Relaxed point defects in InS (I4/mmm)

Each is one defect in a periodic cell, named by the atoms that it adds and removes. Nearby atoms may have rearranged, and its site needn't be the most stable one. Unless it was free, the lattice is the bulk crystal's, which may come from another functional.

One interstitial Tl atom (In24S24Tl, charge +3), relaxed in r2SCAN:
49
Lattice="7.9621 -7.9621 0 0 0 -11.2717 9.9527 1.9905 -5.6359" pbc="T T T"
In 13.851 -2.097 -15.597
In 9.998 1.937 -15.585
S 9.912 -6.029 -13.06
S 13.935 -5.931 -13.053
S 10.289 -1.93 -13.146
In 8.001 0.632 -12.833
In 11.951 -3.868 -12.724
In 4.054 0.04 -12.722
Tl 7.952 -1.981 -11.765
In 15.912 -4.152 -9.993
In 11.964 -4.008 -9.951
In 3.974 -0.161 -9.957
In 7.989 -4.169 -9.685
S 14.037 -6.036 -9.624
S 6.058 -5.899 -9.619
S 9.872 -5.918 -9.61
S 13.872 -2.068 -9.629
S 2.07 -1.929 -9.634
In 7.966 0.085 -9.623
S 9.853 1.942 -9.62
S 9.957 -2.016 -9.537
S 5.985 -1.93 -9.536
S 11.921 -0.005 -7.459
S 8.041 -7.919 -7.397
S 11.96 -4.061 -7.436
S 3.99 -3.956 -7.439
S 15.858 -4.02 -7.433
S 3.97 0.071 -7.439
S 7.963 -3.9 -7.226
S 7.966 -0.049 -7.168
In 13.819 -5.961 -7.079
In 9.92 -5.711 -7.06
In 5.943 -5.62 -7.076
In 13.893 -1.998 -7.097
In 1.96 -1.828 -7.097
In 9.978 1.848 -7.081
In 5.796 -1.823 -7.025
In 9.996 -1.819 -7.031
In 10.057 -6.119 -4.333
In 13.899 -6.12 -4.323
In 9.982 -2.16 -4.32
In 2.135 -2.135 -4.343
In 6.081 -2.107 -4.312
S 11.997 -4.068 -3.966
S 7.965 -3.905 -3.983
S 7.97 -0.025 -3.953
S 3.938 0.062 -3.976
S 5.621 -2.008 -1.873
In 7.913 -4.571 -1.596

One interstitial Tl atom (In24S24Tl, charge +1), relaxed in r2SCAN:
49
Lattice="7.9621 -7.9621 0 0 0 -11.2717 9.9527 1.9905 -5.6359" pbc="T T T"
In 9.993 1.713 -15.595
In 13.985 -2.284 -15.54
S 15.894 -4.055 -15.238
S 10.002 -5.897 -13.012
S 13.99 -5.929 -13.011
S 13.923 -2.084 -13.009
S 6.008 -1.948 -12.903
S 9.984 -1.935 -12.869
In 7.986 -3.682 -12.698
In 11.816 -3.799 -12.573
In 4.015 0.34 -12.626
In 7.964 0.331 -12.586
In 7.991 -4.439 -10.027
In 11.951 -4.218 -9.872
In 15.959 -4.242 -9.932
In 7.974 -0.357 -9.909
In 4.05 -0.174 -9.905
In 11.867 -0.193 -9.873
S 10.038 -6.033 -9.577
S 13.873 -5.886 -9.579
S 2.042 -1.992 -9.481
S 13.808 -2.022 -9.47
S 5.967 -1.944 -9.402
S 9.979 -1.946 -9.38
S 8.082 0.576 -7.626
S 7.951 -4.214 -7.546
S 7.931 -7.918 -7.416
S 3.89 0.094 -7.36
S 11.968 -4.039 -7.329
In 5.975 -5.804 -7.037
In 14.098 -5.799 -7.038
In 9.944 -5.733 -7.03
In 1.821 -1.668 -6.971
In 5.242 -1.958 -6.943
In 10.703 -1.9 -6.918
Tl 7.955 -1.721 -6.186
In 13.994 -6.219 -4.284
In 9.965 -6.088 -4.287
In 5.653 -2.16 -4.111
In 10.208 -2.202 -4.084
S 8.111 -7.826 -3.996
S 8.034 -3.852 -3.941
S 4.024 0.043 -3.873
S 12.057 -4.024 -3.823
S 8.009 -0.018 -3.847
S 5.998 -5.86 -1.789
S 2.12 -1.839 -1.715
In 8.023 -7.715 -1.442
In 4.202 -3.763 -1.339

One interstitial Tl atom (In24S24Tl, charge -1), relaxed in r2SCAN:
49
Lattice="7.9621 -7.9621 0 0 0 -11.2717 9.9527 1.9905 -5.6359" pbc="T T T"
In 14.012 -2.306 -15.583
In 10.019 1.864 -15.55
S 15.924 -4.018 -15.202
S 7.99 0.235 -15.098
S 13.849 -2.097 -13.064
S 9.98 -6.003 -12.968
S 6.001 -2.025 -12.995
S 13.895 -5.887 -12.949
S 9.925 -1.977 -12.947
In 11.801 -3.898 -12.676
In 7.984 -3.737 -12.662
In 3.973 0.249 -12.615
In 7.943 0.332 -12.595
In 7.981 -4.287 -9.941
In 11.963 -4.229 -9.936
In 15.994 -4.114 -9.856
In 7.946 -0.252 -9.884
In 4.114 -0.075 -9.87
In 11.799 -0.148 -9.87
S 9.994 -6.048 -9.598
S 13.915 -5.926 -9.584
S 6.009 -1.994 -9.582
S 13.794 -2.086 -9.547
S 2.075 -1.891 -9.485
S 9.933 -1.944 -9.549
S 8.003 0.322 -7.477
S 7.948 -4.213 -7.436
S 11.928 -4.069 -7.403
S 7.969 -7.915 -7.346
S 15.852 -3.987 -7.311
S 3.934 0.082 -7.291
In 5.427 -2.015 -7.105
In 10.526 -1.925 -7.072
In 14.036 -5.884 -7.019
In 5.915 -5.834 -7
In 9.958 -5.816 -7.033
In 1.899 -1.686 -6.966
Tl 7.964 -1.955 -5.666
In 9.855 -6.044 -4.259
In 13.94 -6.128 -4.242
In 5.425 -2.063 -4.198
In 10.464 -1.974 -4.158
S 8.051 -7.933 -3.97
S 11.998 -4.055 -3.984
S 4.006 0.088 -3.876
S 7.934 -4.25 -3.813
S 2.131 -1.882 -1.72
In 7.908 -7.815 -1.422
In 4.139 -3.815 -1.401

One interstitial Tl atom (In24S24Tl, atomic moments summing to 0.7 μB), relaxed in r2SCAN:
49
Lattice="7.9621 -7.9621 0 0 0 -11.2717 9.9527 1.9905 -5.6359" pbc="T T T"
In 14.033 -2.291 -15.564
In 9.997 1.833 -15.551
S 15.918 -4.035 -15.204
S 7.981 0.172 -15.058
S 9.983 -5.979 -12.975
S 13.903 -5.896 -12.962
S 13.875 -2.071 -13.047
S 5.994 -2.008 -13.009
S 9.942 -1.988 -12.982
In 7.978 -3.72 -12.686
In 11.803 -3.885 -12.636
In 3.97 0.268 -12.635
In 7.94 0.35 -12.562
In 7.984 -4.324 -9.983
In 11.963 -4.244 -9.909
In 15.988 -4.117 -9.867
In 7.953 -0.264 -9.864
In 11.788 -0.154 -9.891
In 4.116 -0.087 -9.902
S 9.994 -6.048 -9.582
S 13.908 -5.944 -9.578
S 13.793 -2.084 -9.522
S 5.992 -1.984 -9.52
S 9.939 -1.963 -9.533
S 2.057 -1.914 -9.501
S 7.948 -4.178 -7.489
S 8.023 0.318 -7.467
S 7.967 -7.906 -7.355
S 11.942 -4.064 -7.379
S 15.853 -3.99 -7.326
S 3.912 0.067 -7.347
In 5.397 -1.986 -7.065
In 10.557 -1.919 -7.078
In 14.048 -5.883 -7.022
In 5.931 -5.819 -7.006
In 9.936 -5.785 -7.026
In 1.879 -1.692 -6.984
Tl 7.97 -1.959 -5.686
In 9.848 -6.039 -4.258
In 13.961 -6.157 -4.249
In 5.394 -2.06 -4.188
In 10.49 -2.003 -4.179
S 8.052 -7.919 -3.963
S 12.025 -4.042 -3.917
S 3.988 0.087 -3.892
S 7.917 -4.226 -3.834
S 2.13 -1.879 -1.747
In 7.914 -7.805 -1.418
In 4.146 -3.811 -1.382

One interstitial Tl atom (In24S24Tl, charge +2, atomic moments summing to 0.7 μB), loosely relaxed in r2SCAN:
49
Lattice="7.9621 -7.9621 0 0 0 -11.2717 9.9527 1.9905 -5.6359" pbc="T T T"
In 13.9 -2.086 -15.597
In 10.007 1.869 -15.565
S 15.94 -4.022 -15.199
S 10.321 -1.892 -13.203
S 9.975 -6.023 -13.055
S 13.858 -5.916 -13.034
In 7.918 -4.648 -12.739
In 11.927 -3.858 -12.735
In 4.06 0.031 -12.727
In 7.977 0.723 -12.703
Tl 7.985 -1.977 -11.812
In 15.915 -4.095 -9.958
In 11.934 -3.991 -9.958
In 3.993 -0.153 -9.956
In 12.051 -0.158 -9.98
In 7.98 -4.319 -9.785
In 7.947 0.202 -9.726
S 9.956 -6.003 -9.579
S 13.958 -5.954 -9.585
S 13.868 -2.065 -9.64
S 9.937 -2.004 -9.598
S 2.086 -1.92 -9.647
S 6.01 -1.948 -9.578
S 11.895 -0.03 -7.456
S 8.067 -7.899 -7.393
S 11.923 -4.009 -7.427
S 15.82 -4.031 -7.415
S 4.004 -3.945 -7.438
S 4.001 0.024 -7.416
S 7.963 -3.944 -7.316
S 7.971 -0.016 -7.251
In 13.782 -5.934 -7.052
In 5.927 -5.622 -7.055
In 13.887 -1.984 -7.103
In 1.975 -1.816 -7.101
In 5.85 -1.826 -7.063
In 9.949 -1.834 -7.09
In 9.987 1.839 -7.066
In 9.924 -5.714 -7.049
In 10.002 -2.21 -4.361
In 10.059 -6.131 -4.326
In 13.931 -6.127 -4.302
In 6.101 -2.113 -4.32
S 12.004 -4.046 -3.99
S 3.935 0.051 -3.993
S 7.918 -7.91 -3.949
S 7.963 -3.931 -3.884
S 7.952 0.014 -3.856
S 5.604 -2.012 -1.892
